Relaxed point defects in GaMgRh2 (P63/mmc)

Each is one defect in a periodic cell, named by the atoms that it adds and removes. Nearby atoms may have rearranged, and its site needn't be the most stable one. Unless it was free, the lattice is the bulk crystal's, which may come from another functional.

One Ga vacancy (Ga15Mg16Rh32), relaxed in r2SCAN:
63
Lattice="-6.3475 -3.6648 -8.0996 2.1158 10.9943 0 4.2317 21.9885 -16.1991" pbc="T T T"
Mg -0.006 24.516 -22.317
Rh -2.13 15.917 -20.982
Rh -0.001 19.545 -20.963
Ga -2.102 18.332 -20.253
Ga -0.012 21.983 -20.268
Ga 2.094 25.66 -20.258
Rh -0.034 24.439 -19.646
Rh 2.12 28.092 -19.568
Mg 1.96 23.202 -18.291
Mg -2.132 15.845 -18.249
Mg 0.076 19.589 -18.236
Rh -2.109 13.386 -16.851
Rh 0.043 17.118 -16.879
Rh 4.215 24.517 -16.889
Ga -2.112 18.326 -16.301
Ga 2.094 25.624 -16.218
Ga 2.131 18.377 -16.134
Ga 0.054 21.976 -16.134
Rh 2.257 23.076 -15.66
Rh 0.009 19.551 -15.56
Rh -2.107 15.892 -15.549
Rh 4.202 26.86 -15.477
Mg 2.089 20.752 -14.302
Mg -2.046 13.39 -14.218
Mg -0.039 17.129 -14.16
Mg 4.227 24.399 -14.185
Rh -4.217 4.85 -12.894
Rh 0.024 12.186 -12.883
Rh 2.064 15.891 -12.851
Rh -2.121 8.548 -12.834
Ga -2.129 10.969 -12.17
Ga -0.006 14.637 -12.159
Ga 2.087 18.326 -12.17
Rh -2.127 13.404 -11.546
Rh 2.12 20.77 -11.522
Rh 4.23 24.438 -11.469
Rh -0.047 17.09 -11.401
Mg -4.316 4.756 -10.192
Mg -2.042 8.594 -10.157
Mg -0.04 12.22 -10.149
Mg 2.151 15.891 -10.128
Rh -4.274 2.475 -8.751
Rh -2.05 6.051 -8.789
Rh -0.013 9.765 -8.786
Rh 2.151 13.467 -8.779
Ga -4.234 -0.001 -8.088
Ga -2.152 3.66 -8.119
Ga -0.002 7.328 -8.088
Rh -4.277 5.076 -7.56
Rh -2.237 8.481 -7.513
Rh 0.014 12.219 -7.449
Rh 2.088 15.862 -7.377
Mg -2.146 6.12 -6.086
Mg -0.049 9.745 -6.104
Mg 2.12 13.391 -6.061
Rh -2.141 1.253 -4.794
Rh -0.018 4.837 -4.751
Ga -0.011 7.322 -4.069
Ga 2.106 10.989 -3.987
Rh 0.024 9.787 -3.454
Rh 2.082 13.403 -3.302
Mg 0.027 4.912 -2.029
Rh 2.07 10.968 -1.264
